Relaxed point defects in CoRu3As8 (P2/m)

Each is one defect in a periodic cell, named by the atoms that it adds and removes. Nearby atoms may have rearranged, and its site needn't be the most stable one. Unless it was free, the lattice is the bulk crystal's, which may come from another functional.

One interstitial H atom (As16Co2HRu6), relaxed in r2SCAN with the lattice free:
25
Lattice="0.0013 -6.0811 0.0022 -5.3592 -3.0393 0.001 -10.6952 -15.1959 -12.2562" pbc="T T T"
Co -16.051 -24.214 -12.251
Co -10.698 -18.343 -12.247
As -14.334 -22.771 -11.534
As -14.443 -19.779 -11.532
H -13.799 -18.25 -10.129
As -11.624 -15.184 -10.077
As -11.523 -18.265 -10.046
Ru -13.383 -16.79 -9.251
Ru -13.415 -19.702 -9.238
As -9.747 -12.174 -8.365
As -9.848 -15.198 -8.347
As -7.12 -13.7 -6.932
As -7.124 -10.63 -6.936
Ru -5.379 -12.165 -6.099
Ru -5.345 -9.124 -6.106
As -8.963 -13.693 -5.269
As -8.957 -10.634 -5.267
As -6.284 -12.174 -3.83
As -6.272 -9.114 -3.837
Ru -2.646 -7.601 -3.002
Ru -2.687 -4.566 -2.992
As -4.443 -9.102 -2.164
As -4.447 -6.104 -2.169
As -1.713 -4.568 -0.755
As -1.61 -1.52 -0.758
